Relaxed crystal structures

SrBiO2I (P21/m), relaxed in r2SCAN+rVV10:
{"group": "P2_1/m", "cell": {"a": 7.924, "b": 4.295, "c": 7.465, "beta": 104.27}, "sites": [["Sr", "2e", 0.417, 0.75, 0.1628], ["Bi", "2e", 0.9087, 0.75, 0.148], ["O", "2e", 0.9094, 0.25, 0.0323], ["O", "2e", 0.3491, 0.25, 0.0095], ["I", "2e", 0.7173, 0.25, 0.4411]]}

SrBiO2I (C2/m), relaxed in r2SCAN+rVV10:
{"group": "C2/m", "cell": {"a": 14.159, "b": 4.161, "c": 8.082, "beta": 107.45}, "sites": [["Sr", "4i", 0.3407, 0, 0.6704], ["Bi", "4i", 0.3287, 0, 0.1692], ["O", "4i", 0.7593, 0, 0.1098], ["O", "4i", 0.7485, 0, 0.6453], ["I", "2a", 0, 0, 0], ["I", "2c", 0, 0, 0.5]]}

BaBiO2I (C2/m), relaxed in r2SCAN+rVV10:
{"group": "C2/m", "cell": {"a": 14.688, "b": 4.28, "c": 8.216, "beta": 107.36}, "sites": [["Ba", "4i", 0.3475, 0, 0.6757], ["Bi", "4i", 0.3265, 0, 0.162], ["O", "4i", 0.7655, 0, 0.1036], ["O", "4i", 0.7471, 0, 0.6555], ["I", "2a", 0, 0, 0], ["I", "2c", 0, 0, 0.5]]}

BaBiO2I (C2/m), relaxed in r2SCAN+rVV10:
{"group": "C2/m", "cell": {"a": 14.64, "b": 4.287, "c": 8.165, "beta": 104.48}, "sites": [["Ba", "4i", 0.3438, 0, 0.4151], ["Bi", "4i", 0.3279, 0, 0.9163], ["O", "4i", 0.7682, 0, 0.9157], ["O", "4i", 0.7455, 0, 0.3387], ["I", "4i", 0.0075, 0, 0.2554]]}

SrBiO2I (C2/m), relaxed in r2SCAN+rVV10:
{"group": "C2/m", "cell": {"a": 14.069, "b": 4.164, "c": 8.08, "beta": 105.85}, "sites": [["Sr", "4i", 0.338, 0, 0.4178], ["Bi", "4i", 0.3305, 0, 0.9123], ["O", "4i", 0.7616, 0, 0.903], ["O", "4i", 0.7464, 0, 0.3497], ["I", "4i", 0.0035, 0, 0.2627]]}
